Relaxed point defects in GaAl3O6 (Cm)

Each is one defect in a periodic cell, named by the atoms that it adds and removes. Nearby atoms may have rearranged, and its site needn't be the most stable one. Unless it was free, the lattice is the bulk crystal's, which may come from another functional.

One interstitial Au atom (Al30AuGa10O60, charge +3), loosely relaxed in r2SCAN:
101
Lattice="4.5694 -7.3303 5.5005 4.5694 7.3303 5.5005 -2.7698 0 11.0064" pbc="T T T"
Al 1.391 -1.429 1.719
O 1.286 0.025 3.017
Ga -0.193 -0.078 4.178
O 3.222 1.605 4.67
O 2.721 -4.359 4.851
O 2.769 4.415 4.874
O 2.634 -0.919 5.077
Au 1.751 0.872 5.619
O 0.099 -0.069 6.167
Al 3.15 -4.351 6.596
Al 3.189 4.371 6.593
Al 3.246 -1.341 6.736
O 4.107 -5.831 6.866
O 4.112 -2.867 6.851
O 4.217 2.977 6.944
O 4.11 5.88 6.878
O 4.238 0.078 7.015
Al 5.989 -2.908 7.225
Al 0.017 -1.544 7.301
Al -0.138 1.437 7.425
Al 3.676 1.55 7.842
O 1.909 -4.35 7.913
O 1.885 -1.393 7.902
O 1.878 4.307 7.859
O 1.889 1.451 8.041
O 5.89 -4.402 8.548
O 5.8 1.509 8.547
O 5.873 -1.471 8.564
O -0.127 -0.004 8.623
O 5.906 4.464 8.585
Al 7.657 1.466 9.221
Al 1.734 -2.937 9.263
Al 7.634 -1.438 9.256
Al 1.671 -0.006 9.327
Al 1.658 2.905 9.304
O 3.469 -5.871 9.54
O 3.598 0.112 9.522
O 3.607 2.743 9.459
O 3.497 5.717 9.535
O 3.544 -2.914 9.586
Ga 4.517 -4.415 9.783
Ga 4.572 -1.443 9.887
Ga -1.473 0.034 9.908
Ga 4.578 4.296 9.88
Ga 4.801 1.41 10.123
O 1.393 -4.388 10.398
O 1.445 -1.471 10.42
O 7.24 0.052 10.387
O 1.353 1.459 10.43
O 1.407 4.351 10.396
O 5.118 -4.725 11.553
O -1.006 0.013 11.64
O 4.982 4.366 11.65
O 4.975 -1.485 11.663
O 5.097 1.454 11.825
Al 1.8 -4.409 12.09
Al 1.876 -1.487 12.126
Al 7.715 0.02 12.11
Al 1.874 1.458 12.094
Al 1.826 4.366 12.116
O 2.828 2.919 12.338
O 2.696 -5.873 12.433
O 2.821 -2.986 12.396
O 2.823 -0.013 12.366
O 2.748 5.831 12.438
Al -1.35 1.496 12.696
Al 4.648 -2.906 12.806
Al 4.637 -0.027 12.843
Al 4.637 2.941 12.838
O 0.503 -4.399 13.342
O 0.529 1.472 13.25
O 0.505 4.422 13.337
O 0.55 -1.471 13.4
O 6.475 -0.05 13.431
O 4.425 -4.392 14.062
O 4.501 -1.511 14.097
O 4.481 1.462 14.135
O 4.51 4.425 14.1
Al 0.475 0.075 14.515
Al 0.343 -3.029 14.583
Al 0.395 3.076 14.638
Al 6.276 -1.501 14.769
Al 6.235 1.455 14.785
O 2.207 3.031 14.918
O 2.215 -0.009 14.953
O 2.094 -5.826 15.054
O 2.053 -2.864 15.092
O 2.085 5.906 15.073
Ga 3.085 -4.348 15.389
Ga 3.182 -1.452 15.393
Ga 3.088 1.52 15.408
Ga 3.169 4.479 15.382
O 5.984 -0.045 15.918
O 3.538 -4.356 17.128
O 3.593 -1.454 17.141
O 3.619 1.493 17.14
O 3.605 4.458 17.14
Al 6.362 -0.04 17.635
Al 3.298 0.002 18.212
Al 3.274 2.985 18.166
O 5.062 0.026 18.897

One interstitial Au atom (Al30AuGa10O60, charge +1), loosely relaxed in r2SCAN:
101
Lattice="4.5694 -7.3303 5.5005 4.5694 7.3303 5.5005 -2.7698 0 11.0064" pbc="T T T"
Al 1.458 -1.454 1.779
O 1.351 0.055 3.139
Al 3.123 -2.932 3.766
Ga -0.034 0.002 4.385
O 2.774 -4.399 4.888
O 2.818 -1.462 4.919
O 2.931 4.416 4.864
O 3.218 1.362 4.964
Au 1.556 2.243 5.527
O 0.269 -0.008 6.184
Al 3.189 -4.408 6.592
Al 3.207 -1.5 6.642
Al 3.258 4.403 6.616
Al 3.46 1.412 6.844
O 4.168 -5.854 6.906
O 4.171 -2.963 6.893
O 4.184 5.882 6.916
O 4.252 -0.114 6.985
O 4.248 2.968 6.955
Al 0.036 -1.48 7.255
Al -0.139 1.408 7.344
O 1.885 4.351 7.8
O 1.917 -4.382 7.878
O 1.881 -1.431 7.863
O 2 1.433 7.95
O 5.88 -4.354 8.486
O 5.929 -1.5 8.593
O -0.092 0.016 8.606
O 5.892 1.46 8.587
O 5.907 4.428 8.595
Al 1.673 -2.886 9.239
Al 1.735 2.918 9.226
Al 1.729 0.017 9.259
Al 7.687 1.469 9.259
O 3.46 -5.904 9.509
O 3.463 -2.799 9.489
O 3.525 5.862 9.533
Ga 4.32 -4.34 9.557
O 3.541 0.029 9.585
O 3.542 2.941 9.558
Ga 4.592 -1.421 9.874
Ga -1.391 0.015 9.938
Ga 4.58 1.488 9.91
Ga 4.565 4.406 9.88
O 1.403 4.395 10.346
O 1.412 -4.372 10.389
O 1.356 -1.434 10.395
O 7.369 0.004 10.412
O 1.38 1.48 10.402
O 4.439 -4.284 11.599
O 4.958 -1.457 11.644
O 4.978 4.406 11.646
O -0.959 0.012 11.697
O 5.003 1.48 11.663
Al 1.814 -4.367 12.116
Al 1.783 -1.42 12.112
Al 7.779 0.005 12.134
Al 1.832 1.484 12.104
Al 1.839 4.394 12.06
O 2.657 -5.889 12.447
O 2.775 0.02 12.38
O 2.79 2.94 12.367
O 2.754 5.857 12.385
O 2.693 -2.869 12.465
Al 4.628 0.013 12.738
Al -1.302 1.487 12.75
Al 4.634 2.943 12.747
Al 4.551 -2.863 12.773
O 0.566 4.4 13.339
O 0.529 -4.39 13.398
O 0.52 -1.437 13.402
O 6.464 -0.016 13.368
O 0.554 1.502 13.4
O 4.49 -4.427 14.05
O 4.506 -1.472 14.068
O 4.495 1.475 14.069
O 4.495 4.414 14.065
Al 0.495 3.016 14.605
Al 6.295 -1.46 14.723
Al 0.417 -0.061 14.731
Al 6.24 1.461 14.745
O 2.219 -0.034 15.011
O 2.242 2.957 15.016
O 2.146 -5.861 15.092
O 2.153 -2.935 15.096
O 2.182 5.885 15.058
Ga 3.181 -4.4 15.384
Ga 3.213 -1.488 15.399
Ga 3.186 1.454 15.398
Ga 3.213 4.432 15.411
O 5.937 -0.009 15.886
O 3.642 -4.4 17.129
O 3.653 -1.475 17.156
O 3.584 1.455 17.171
O 3.631 4.422 17.173
Al 6.341 -0.032 17.606
Al 3.274 -2.931 18.218
Al 3.308 -0.031 18.28
Al 3.311 2.951 18.274
O 5.095 -0.011 18.906
Al 4.95 -1.435 20.257

One interstitial Au atom (Al30AuGa10O60, charge -1), loosely relaxed in r2SCAN:
101
Lattice="4.5694 -7.3303 5.5005 4.5694 7.3303 5.5005 -2.7698 0 11.0064" pbc="T T T"
Al 1.105 1.441 1.748
Al 1.429 -1.454 1.752
O 1.32 0.06 3.076
Al 3.063 -2.917 3.749
Ga 0.046 0.028 4.43
O 2.713 -4.397 4.884
O 2.742 -1.421 4.874
O 2.774 1.487 4.907
O 2.773 4.378 4.907
O 5.102 -4.396 6.151
O 0.469 0.016 6.198
Al 3.302 -4.397 6.592
Al 3.061 -1.345 6.612
Al 3.216 1.5 6.612
Al 3.216 4.365 6.612
O 4.137 0.035 6.887
O 4.192 2.933 6.894
O 4.136 5.83 6.888
O 3.884 -6.049 7.106
O 3.888 -2.746 7.11
Al 5.68 -2.909 7.25
Al 0.084 -1.437 7.312
Al 5.998 -0.013 7.253
Al 0.099 1.487 7.289
O 1.941 -4.398 7.92
O 1.86 -1.393 7.946
O 1.952 1.483 7.889
O 1.952 4.38 7.889
O 5.868 -4.4 8.56
O 5.89 -1.525 8.577
O -0.05 0.06 8.64
O 5.881 1.443 8.568
O 5.882 4.423 8.568
Al 7.631 1.452 9.25
Al 1.818 2.931 9.237
Al 1.753 -2.933 9.283
Al 1.787 -0.023 9.271
O 3.612 -0.051 9.543
O 3.631 2.932 9.538
O 3.61 5.911 9.545
O 3.54 -5.859 9.67
O 3.539 -2.944 9.673
Ga 4.588 -4.402 9.929
Ga 4.615 -1.5 9.93
Ga -1.405 0.04 9.9
Ga 4.587 1.44 9.917
Ga 4.59 4.423 9.917
O 1.398 -4.4 10.426
O 1.427 -1.462 10.44
O 7.31 -0.044 10.373
O 1.69 1.402 10.397
O 1.684 4.459 10.398
Au 0.061 2.927 11.609
O 5.041 -4.399 11.67
O 5.038 -1.485 11.697
O -1.089 0.043 11.685
O 5.03 1.424 11.683
O 5.032 4.439 11.683
Al 1.831 -4.399 12.137
Al 7.628 -0.121 12.11
Al 1.84 -1.477 12.155
Al 1.986 1.472 12.173
Al 1.98 4.392 12.174
O 2.802 -5.855 12.409
O 2.802 -2.943 12.409
O 2.845 -0.049 12.45
O 2.844 5.912 12.45
O 2.955 2.934 12.461
Al 4.668 -2.955 12.789
Al 4.653 -0.031 12.812
Al 4.75 2.932 12.778
O 0.511 -4.398 13.372
O 0.509 -1.423 13.366
O 6.429 -0.074 13.446
O 0.75 1.451 13.516
O 0.742 4.416 13.513
O 4.532 -4.398 14.046
O 4.52 -1.527 14.139
O 4.533 1.442 14.115
O 4.534 4.421 14.115
Al 0.372 0.039 14.728
Al 0.4 2.933 14.744
Al 6.355 -1.446 14.77
Al 6.322 1.465 14.783
O 2.083 -5.901 14.963
O 2.084 -2.893 14.962
O 2.172 -0.021 15.115
O 2.17 5.885 15.113
O 2.197 2.934 15.157
Ga 3.056 -4.397 15.311
Ga 3.167 -1.505 15.401
Ga 3.2 1.451 15.405
Ga 3.201 4.417 15.406
O 5.996 -0.006 15.941
O 3.484 -1.51 17.186
O 3.608 1.447 17.173
O 3.609 4.418 17.174
Al 6.409 0.01 17.655
Al 3.263 2.932 18.248
O 5.079 -0.042 18.866
Al 4.94 -1.504 20.228

One interstitial Au atom (Al30AuGa10O60, atomic moments summing to 0.9 μB), loosely relaxed in r2SCAN:
101
Lattice="4.5694 -7.3303 5.5005 4.5694 7.3303 5.5005 -2.7698 0 11.0064" pbc="T T T"
Al 1.45 -1.456 1.768
O 1.356 0.01 3.09
Al 3.115 -2.951 3.763
Ga -0.018 0.078 4.38
O 2.766 -4.408 4.899
O 2.823 -1.501 4.908
O 2.896 4.461 4.858
O 3.567 1.059 5.132
Au 1.781 1.993 5.163
O 0.286 0.014 6.191
Al 3.175 -4.41 6.618
Al 3.199 -1.485 6.639
Al 3.243 4.39 6.598
O 4.157 -5.862 6.894
O 4.142 -2.954 6.868
Al 3.441 1.385 6.902
O 4.169 5.877 6.904
O 4.219 2.961 6.981
O 4.233 -0.153 7.164
Al 0.04 -1.456 7.261
Al -0.048 1.466 7.324
O 1.911 4.365 7.817
O 1.885 -4.366 7.886
O 1.876 -1.432 7.869
O 1.942 1.457 7.942
O 5.839 -4.298 8.393
O 5.932 -1.489 8.597
O -0.086 0.03 8.607
O 5.881 1.472 8.599
O 5.898 4.416 8.594
Al 1.684 -2.892 9.246
Al 1.728 2.942 9.24
Al 1.713 0.024 9.278
Al 7.674 1.477 9.262
O 3.415 -5.868 9.496
O 3.48 -2.84 9.511
O 3.544 5.91 9.539
O 3.517 0.047 9.63
O 3.536 2.953 9.573
Ga 4.398 -4.359 9.758
Ga 4.574 -1.422 9.861
Ga -1.39 0.012 9.922
Ga 4.576 1.5 9.936
Ga 4.558 4.438 9.881
O 1.4 -4.357 10.417
O 1.355 -1.439 10.4
O 7.353 0.021 10.41
O 1.375 1.498 10.409
O 1.428 4.43 10.352
O 4.963 -1.448 11.635
O 4.593 -4.348 11.712
O -0.959 0.017 11.68
O 4.998 1.495 11.687
O 4.956 4.417 11.654
Al 1.837 -4.359 12.135
Al 1.8 -1.421 12.112
Al 7.765 0.002 12.133
Al 1.821 1.494 12.109
Al 1.853 4.424 12.058
O 2.778 0.034 12.322
O 2.775 2.956 12.374
O 2.765 5.881 12.396
O 2.692 -5.87 12.46
O 2.724 -2.864 12.454
Al -1.317 1.496 12.742
Al 4.599 -2.878 12.764
Al 4.613 0.017 12.751
Al 4.617 2.952 12.773
O 0.553 4.459 13.298
O 0.52 -4.396 13.388
O 0.514 -1.465 13.376
O 6.451 -0.003 13.369
O 0.546 1.515 13.414
O 4.502 -4.397 14.104
O 4.54 -1.487 14.054
O 4.448 1.488 14.107
O 4.485 4.425 14.076
Al 0.426 3.113 14.527
Al 6.317 -1.434 14.719
Al 0.454 -0.102 14.733
O 2.287 -0.137 14.806
Al 6.198 1.48 14.773
O 2.162 2.982 14.998
O 2.128 -5.874 15.087
O 2.146 -2.959 15.08
O 2.167 5.889 15.054
Ga 3.168 -4.423 15.377
Ga 3.247 -1.535 15.37
Ga 3.014 1.42 15.408
Ga 3.188 4.419 15.401
O 5.932 -0.003 15.904
O 3.647 -4.391 17.109
O 3.599 -1.455 17.138
O 3.533 1.444 17.165
O 3.594 4.411 17.164
Al 6.364 -0.001 17.617
Al 3.225 -2.908 18.186
Al 3.29 -0.029 18.288
Al 3.286 2.947 18.268
O 5.086 0.008 18.895
Al 4.935 -1.403 20.258

One interstitial Au atom (Al30AuGa10O60, charge +2, atomic moments summing to 0.9 μB), loosely relaxed in r2SCAN:
101
Lattice="4.5694 -7.3303 5.5005 4.5694 7.3303 5.5005 -2.7698 0 11.0064" pbc="T T T"
Al 1.411 -1.453 1.729
Al 1.428 1.475 1.739
O 1.306 0.01 3.071
Al 3.078 -2.923 3.746
Ga -0.16 -0.024 4.244
O 3.295 1.534 4.641
O 2.695 -4.402 4.896
O 2.841 -1.411 4.87
O 2.788 4.388 4.884
Au 1.855 0.924 5.721
O 0.111 0.005 6.175
Al 3.163 -4.389 6.627
Al 3.242 -1.42 6.612
Al 3.2 4.347 6.605
O 4.12 -5.863 6.896
O 4.139 -2.925 6.883
O 4.219 2.939 6.934
O 4.121 5.858 6.879
O 4.232 0.012 6.951
Al 5.991 -2.933 7.248
Al 0.017 -1.501 7.279
Al -0.184 1.516 7.38
O 1.891 -1.38 7.835
Al 3.73 1.488 7.838
O 1.896 -4.348 7.916
O 1.891 4.328 7.867
O 1.912 1.462 7.975
O 5.756 1.48 8.537
O 5.895 -4.418 8.599
O 5.879 -1.479 8.566
O -0.127 0.032 8.603
O 5.881 4.436 8.568
Al 1.736 -2.926 9.25
Al 7.659 1.484 9.226
Al 7.639 -1.449 9.266
Al 1.666 0.005 9.275
Al 1.661 2.948 9.283
O 3.534 -2.883 9.544
O 3.597 0.153 9.462
O 3.596 2.772 9.455
O 3.504 5.779 9.541
O 3.476 -5.834 9.556
Ga 4.522 -4.374 9.864
Ga 4.552 -1.417 9.865
Ga -1.457 0.025 9.911
Ga 4.558 4.336 9.866
Ga 4.786 1.454 10.133
O 1.389 -4.359 10.412
O 1.443 -1.44 10.378
O 7.251 0.041 10.391
O 1.378 1.474 10.391
O 1.421 4.38 10.397
O 4.959 -1.443 11.639
O 4.946 4.388 11.641
O 4.848 -4.429 11.678
O -1.014 0.007 11.656
O 5.073 1.471 11.832
Al 1.762 -4.358 12.127
Al 1.845 -1.452 12.099
Al 7.727 -0.003 12.115
Al 1.856 1.472 12.08
Al 1.824 4.388 12.118
O 2.815 0.011 12.332
O 2.811 2.932 12.333
O 2.76 -2.924 12.413
O 2.74 5.858 12.436
O 2.64 -5.846 12.455
Al 4.618 -2.916 12.744
Al 4.624 -0.019 12.842
Al 4.622 2.959 12.84
O 0.525 -1.46 13.331
O 0.533 1.449 13.269
O 0.477 -4.39 13.399
O 6.474 -0.033 13.423
O 0.51 4.411 13.35
O 4.439 -4.399 14.116
O 4.511 -1.51 14.075
O 4.474 1.475 14.142
O 4.515 4.455 14.085
Al 0.478 -0.031 14.555
Al 0.416 3.039 14.647
Al 6.28 -1.48 14.748
Al 6.234 1.478 14.797
O 2.248 -0.055 14.916
O 2.231 3.034 14.904
O 2.09 -5.847 15.084
O 2.1 -2.933 15.063
O 2.094 5.901 15.074
Ga 3.107 -4.388 15.425
Ga 3.191 -1.509 15.377
Ga 3.057 1.496 15.413
Ga 3.183 4.474 15.378
O 5.98 -0.026 15.913
O 3.607 -1.491 17.134
O 3.612 1.48 17.144
O 3.609 4.441 17.133
O 3.561 -4.389 17.167
Al 6.342 -0.018 17.634
Al 3.3 -0.031 18.195
Al 3.288 2.987 18.193
O 5.051 0.02 18.9
